Relaxed structures from a DFT study of gaseous B(CF3)3; name: tris(trifluoromethyl)borane

They can include metastable forms and fragments. An ion may have rearranged or come apart. Learned potentials proposed many of the starting structures.

The neutral form of B(CF3)3 (1 B, 3 C and 9 F atoms, singlet), relaxed in ωB97X-D3(BJ):
13
pbc="F F F"
B 0 -0.001 -0.001
F -1.812 1.581 -0.631
C -1.559 0.391 -0.065
F -2.233 -0.547 -0.766
F -2.058 0.422 1.192
F -0.564 -2.182 1.052
C 0.449 -1.417 0.617
F 1.281 -1.207 1.66
F 1.116 -2.119 -0.326
F 1.018 2.19 0.124
C 1.11 1.025 -0.553
F 2.375 0.59 -0.443
F 0.876 1.273 -1.86

The cation of B(CF3)3 (1 B, 3 C and 9 F atoms, charge +1, doublet), relaxed in ωB97X-D3(BJ):
13
pbc="F F F"
B 0.377 -0.132 0.559
F -1.566 1.768 0.327
C -1.626 0.494 0.14
F -1.892 0.131 -1.08
F -2.302 -0.158 1.04
F 0.252 -2.682 0.707
C 0.291 -1.681 -0.044
F 0.379 -0.101 1.87
F 0.277 -1.954 -1.267
F 1.387 2.082 0.2
C 1.241 0.891 -0.364
F 2.455 0.303 -0.49
F 0.726 1.04 -1.597

The anion of B(CF3)3 (1 B, 3 C and 9 F atoms, charge -1, doublet), relaxed in ωB97X-D3(BJ):
13
pbc="F F F"
B 0.129 0.064 0.122
F 0.181 -1.469 2.101
C 0.05 -1.407 0.733
F -1.139 -2.068 0.492
F 1.015 -2.246 0.248
F -1.721 0.764 1.613
C -1.004 1.12 0.503
F -0.544 2.388 0.768
F -1.959 1.319 -0.476
F 2.36 0.082 -1.013
C 1.015 0.318 -1.179
F 0.935 1.601 -1.645
F 0.682 -0.467 -2.266
